Relaxed structures: C2/m Zn2V2O7(110) on R-3m MgCN2(11-20)

2 cells of Zn2V2O7(110) on 2 of MgCN2(11-20), with [001] along [1-10-1]; the film is strained by +4.1% and −2.9% in the plane and −0.9% along its normal. The learned potential PET-MAD placed the film on the substrate, for up to three pairs of terminations. DFT then relaxed up to 6 Å on each side of the interface, with the rest of the substrate held and the rest of the film rigid, and the same atoms of each slab alone.

The interface (24 C, 24 Mg, 48 N, 56 O, 16 V and 16 Zn atoms), relaxed in r2SCAN+rVV10:
184
Lattice="5.0642 0 0 0.9111 10.4377 0 0 0 51.84" pbc="T T F"
N 3.573 0.653 6.721
N 4.49 4.565 6.724
C 0.462 5.218 6.692
N 1.497 5.872 6.721
N 2.414 9.784 6.724
C 3.45 10.437 6.692
Mg 4.034 2.61 6.978
Mg 1.957 7.829 6.978
Mg 0.008 0 8.249
Mg 2.995 5.219 8.249
N 0.394 2.094 8.407
C 1.497 2.608 8.398
N 2.599 3.123 8.4
N 3.381 7.313 8.407
C 4.485 7.827 8.398
N 5.587 8.342 8.4
C 2.531 0 9.99
N 3.66 0.468 9.989
Mg 4.03 2.611 10.039
N 4.389 4.75 9.988
C 5.519 5.218 9.99
N 1.583 5.687 9.989
Mg 1.954 7.83 10.039
N 2.313 9.969 9.988
Mg 0 0 11.622
N 0.355 2.156 11.622
C 1.494 2.609 11.622
N 2.632 3.062 11.622
Mg 2.988 5.219 11.622
N 3.343 7.375 11.622
C 4.481 7.828 11.622
N 5.62 8.281 11.622
C 2.532 0 13.244
N 3.671 0.453 13.244
Mg 4.026 2.609 13.244
N 4.381 4.766 13.244
C 0.456 5.219 13.244
N 1.594 5.672 13.244
Mg 1.949 7.828 13.244
N 2.304 9.985 13.244
Mg 0 0 14.865
N 0.355 2.156 14.865
C 1.494 2.609 14.865
N 2.632 3.062 14.865
Mg 2.988 5.219 14.865
N 3.343 7.375 14.865
C 4.481 7.828 14.865
N 5.62 8.281 14.865
C 2.532 0 16.486
N 3.671 0.453 16.486
Mg 4.026 2.609 16.486
N 4.381 4.766 16.486
C 0.456 5.219 16.486
N 1.594 5.672 16.486
Mg 1.949 7.828 16.486
N 2.304 9.985 16.486
Mg 0 0 18.108
N 0.355 2.156 18.108
C 1.494 2.609 18.108
N 2.632 3.062 18.108
Mg 2.988 5.219 18.108
N 3.343 7.375 18.108
C 4.481 7.828 18.108
N 5.62 8.281 18.108
C 2.541 0.007 19.748
N 4.387 4.752 19.718
C 0.455 5.213 19.716
N 1.586 5.675 19.714
Mg 1.951 7.842 19.724
N 2.312 10.002 19.728
N 3.682 0.45 19.767
Mg 4.031 2.6 19.753
Mg 2.992 5.213 21.313
N 3.378 7.373 21.267
C 4.505 7.842 21.323
Mg 0.034 0.018 21.398
N 0.35 2.164 21.423
C 1.491 2.607 21.384
N 2.631 3.048 21.351
N 5.635 8.31 21.382
N 4.4 4.719 22.943
C 5.513 5.222 22.927
N 1.563 5.723 22.906
Mg 2.022 7.866 22.947
C 2.634 0.015 23.044
N 2.399 10.03 22.965
N 3.776 0.444 23.124
Mg 3.988 2.6 23.061
N 3.575 7.304 24.25
N 2.432 3.203 24.449
Mg 2.963 5.27 24.432
C 4.649 7.812 24.413
N 5.779 8.296 24.625
Mg 0.245 0.005 24.71
C 1.352 2.725 24.659
N 0.218 2.231 24.86
O 2.026 0.335 25.797
O 4.123 4.781 26.172
O 1.915 6.202 26.205
Zn 4.664 2.947 26.582
Zn 0.756 7.883 26.588
O 5.374 9.966 26.636
V 3.042 0.325 27.082
V 3.225 5.818 27.178
O 3.55 1.869 27.749
O 4.251 7.106 27.702
O 0.845 3.088 28.16
O 1.488 7.947 28.391
O 3.089 10.074 28.436
O 2.69 4.993 28.591
V 1.532 3.905 29.422
V 2.049 9.103 29.438
Zn 4.173 1.614 29.694
Zn 4.713 6.88 29.698
O 5.948 10.264 29.998
O 0.463 5.084 30.065
O 2.902 3.121 30.306
O 3.39 8.364 30.342
O 0.508 2.623 30.867
O 0.952 7.862 30.952
O 2.828 0.725 31.161
O 3.299 5.956 31.16
Zn 4.182 4.189 31.503
Zn 4.637 9.408 31.503
V 1.871 1.945 31.855
V 2.327 7.164 31.855
O 2.753 2.989 32.841
O 3.209 8.208 32.841
O 1.024 1.065 33.098
O 1.48 6.284 33.098
O 4.816 4.361 33.355
O 5.272 9.58 33.355
V 0.174 0.186 34.348
V 0.629 5.405 34.348
Zn 3.381 3.164 34.697
Zn 3.836 8.383 34.697
O 4.225 1.336 35.097
O 4.681 6.554 35.097
O 2.02 4.754 35.229
O 2.476 9.973 35.229
O 4.657 4.135 35.951
O 5.112 9.354 35.951
O 1.992 2.332 36.088
O 2.448 7.551 36.088
Zn 2.831 0.501 36.491
Zn 3.286 5.72 36.491
V 0.976 3.477 36.842
V 1.431 8.696 36.842
O 1.858 4.521 37.829
O 2.313 9.74 37.829
O 5.193 2.596 38.086
O 5.649 7.815 38.086
O 3.465 0.674 38.343
O 3.921 5.893 38.343
V 4.342 1.718 39.335
V 4.798 6.936 39.335
Zn 2.485 4.695 39.685
Zn 2.941 9.914 39.685
O 3.33 2.867 40.084
O 3.785 8.086 40.084
O 0.651 1.021 40.188
O 1.106 6.24 40.188
O 3.278 0.453 40.977
O 1.1 3.793 41.005
O 3.733 5.671 40.977
O 1.556 9.012 41.005
Zn 1.942 2.025 41.549
Zn 2.397 7.244 41.549
V 5.163 4.964 41.756
V 5.619 10.183 41.756
O 0.502 0.838 42.709
O 0.958 6.057 42.709
O 4.42 3.974 42.965
O 4.875 9.193 42.965
O 2.41 2.277 43.583
O 2.865 7.496 43.583
V 3.54 3.333 44.337
V 3.996 8.552 44.337
Zn 1.131 1.08 44.556
Zn 1.587 6.299 44.556
O 2.7 4.67 45.019
O 3.156 9.889 45.019
O 4.707 2.392 45.152
O 5.162 7.611 45.152

The slab of R-3m MgCN2(11-20) alone (24 C, 24 Mg and 48 N atoms), relaxed in r2SCAN+rVV10:
96
Lattice="5.0642 0 0 0.9111 10.4377 0 0 0 32" pbc="T T F"
N 3.573 0.653 7.044
N 4.49 4.565 7.047
C 0.462 5.218 7.016
N 1.497 5.872 7.044
N 2.414 9.784 7.047
C 3.45 10.437 7.016
Mg 4.034 2.61 7.301
Mg 1.957 7.829 7.301
Mg 0.008 0 8.572
Mg 2.995 5.219 8.572
N 0.394 2.094 8.73
C 1.497 2.608 8.721
N 2.599 3.123 8.723
N 3.381 7.313 8.73
C 4.485 7.827 8.721
N 5.587 8.342 8.723
C 2.531 0 10.313
N 3.66 0.468 10.312
N 4.389 4.75 10.311
C 5.519 5.218 10.313
N 1.583 5.687 10.312
N 2.313 9.969 10.311
Mg 4.03 2.611 10.362
Mg 1.954 7.83 10.362
Mg 0 0 11.945
N 0.355 2.156 11.945
C 1.494 2.609 11.945
N 2.632 3.062 11.945
Mg 2.988 5.219 11.945
N 3.343 7.375 11.945
C 4.481 7.828 11.945
N 5.62 8.281 11.945
C 2.532 0 13.567
N 3.671 0.453 13.567
Mg 4.026 2.609 13.567
N 4.381 4.766 13.567
C 0.456 5.219 13.567
N 1.594 5.672 13.567
Mg 1.949 7.828 13.567
N 2.304 9.985 13.567
Mg 0 0 15.188
N 0.355 2.156 15.188
C 1.494 2.609 15.188
N 2.632 3.062 15.188
Mg 2.988 5.219 15.188
N 3.343 7.375 15.188
C 4.481 7.828 15.188
N 5.62 8.281 15.188
C 2.532 0 16.809
N 3.671 0.453 16.809
Mg 4.026 2.609 16.809
N 4.381 4.766 16.809
C 0.456 5.219 16.809
N 1.594 5.672 16.809
Mg 1.949 7.828 16.809
N 2.304 9.985 16.809
Mg 0 0 18.431
N 0.355 2.156 18.431
C 1.494 2.609 18.431
N 2.632 3.062 18.431
Mg 2.988 5.219 18.431
N 3.343 7.375 18.431
C 4.481 7.828 18.431
N 5.62 8.281 18.431
C 2.532 0 20.049
N 3.667 0.455 20.05
N 4.385 4.765 20.049
C 0.455 5.219 20.049
N 1.59 5.673 20.05
N 2.308 9.984 20.049
Mg 4.026 2.61 20.079
Mg 1.949 7.829 20.079
Mg 0 0.001 21.637
Mg 2.988 5.22 21.637
N 0.362 2.143 21.7
C 1.494 2.61 21.698
N 2.626 3.077 21.701
N 3.349 7.362 21.7
C 4.482 7.829 21.698
N 5.614 8.296 21.701
C 2.534 0.002 23.281
N 3.643 0.506 23.278
N 4.412 4.716 23.276
C 0.457 5.221 23.281
N 1.566 5.725 23.278
N 2.335 9.935 23.276
Mg 4.028 2.611 23.435
Mg 1.951 7.83 23.435
Mg 0.002 0.002 24.708
Mg 2.99 5.221 24.708
N 0.459 1.958 24.954
C 1.496 2.612 24.976
N 2.534 3.265 24.955
N 3.447 7.177 24.954
C 4.484 7.83 24.976
N 5.521 8.484 24.955

The strained slab of C2/m Zn2V2O7(110) alone (56 O, 16 V and 16 Zn atoms), relaxed in r2SCAN+rVV10:
88
Lattice="5.0642 0 0 0.9111 10.4377 0 0 0 33.6" pbc="T T F"
O 2.297 1.073 7.051
O 1.95 6.654 7.388
O 3.77 4.464 7.48
O 4.871 9.464 7.636
Zn 5.689 7.846 8.065
V 2.979 0.268 8.243
V 3.062 5.785 8.3
Zn 4.412 3.047 8.449
O 4.266 6.777 8.99
O 3.853 1.45 9.264
O 2.639 10.059 9.375
O 0.87 3.009 9.633
O 2.342 5.145 9.747
O 1.215 7.923 9.957
V 2.055 9.163 10.723
V 1.557 3.981 10.804
Zn 4.759 6.887 11.052
Zn 4.278 1.552 11.176
O 0.454 5.071 11.536
O 3.459 8.49 11.546
O 2.961 3.232 11.593
O 1.042 10.265 11.569
O 0.537 2.626 12.304
O 3.296 6.003 12.438
O 2.882 0.777 12.503
O 0.954 7.844 12.456
Zn 4.197 4.195 12.891
Zn 4.653 9.414 12.891
V 1.886 1.952 13.242
V 2.342 7.17 13.242
O 2.769 2.996 14.229
O 3.224 8.214 14.229
O 1.04 1.071 14.486
O 1.495 6.29 14.486
O 4.832 4.367 14.743
O 5.287 9.586 14.743
V 0.189 0.192 15.735
V 0.645 5.411 15.735
Zn 3.396 3.17 16.085
Zn 3.852 8.389 16.085
O 4.241 1.342 16.485
O 4.696 6.561 16.485
O 2.036 4.76 16.617
O 2.491 9.979 16.617
O 4.672 4.141 17.338
O 5.128 9.36 17.338
O 2.007 2.338 17.476
O 2.463 7.557 17.476
Zn 2.846 0.508 17.879
Zn 3.302 5.727 17.879
V 0.991 3.483 18.23
V 1.446 8.702 18.23
O 1.873 4.527 19.217
O 2.329 9.746 19.217
O 5.209 2.602 19.473
O 5.664 7.821 19.473
O 3.481 0.68 19.73
O 3.936 5.899 19.73
V 4.358 1.724 20.723
V 4.813 6.943 20.723
Zn 2.5 4.701 21.073
Zn 2.956 9.92 21.073
O 3.345 2.873 21.472
O 3.8 8.092 21.472
O 0.666 1.027 21.576
O 1.122 6.246 21.576
O 3.293 0.459 22.365
O 1.115 3.799 22.393
O 3.749 5.678 22.365
O 1.571 9.018 22.393
Zn 1.957 2.031 22.937
Zn 2.412 7.25 22.937
V 5.179 4.971 23.144
V 5.634 10.189 23.144
O 0.518 0.844 24.096
O 0.973 6.063 24.096
O 4.435 3.98 24.353
O 4.891 9.199 24.353
O 2.425 2.284 24.971
O 2.881 7.503 24.971
V 3.555 3.34 25.725
V 4.011 8.558 25.725
Zn 1.147 1.086 25.943
Zn 1.602 6.305 25.943
O 2.715 4.676 26.407
O 3.171 9.895 26.407
O 4.722 2.399 26.54
O 5.178 7.617 26.54
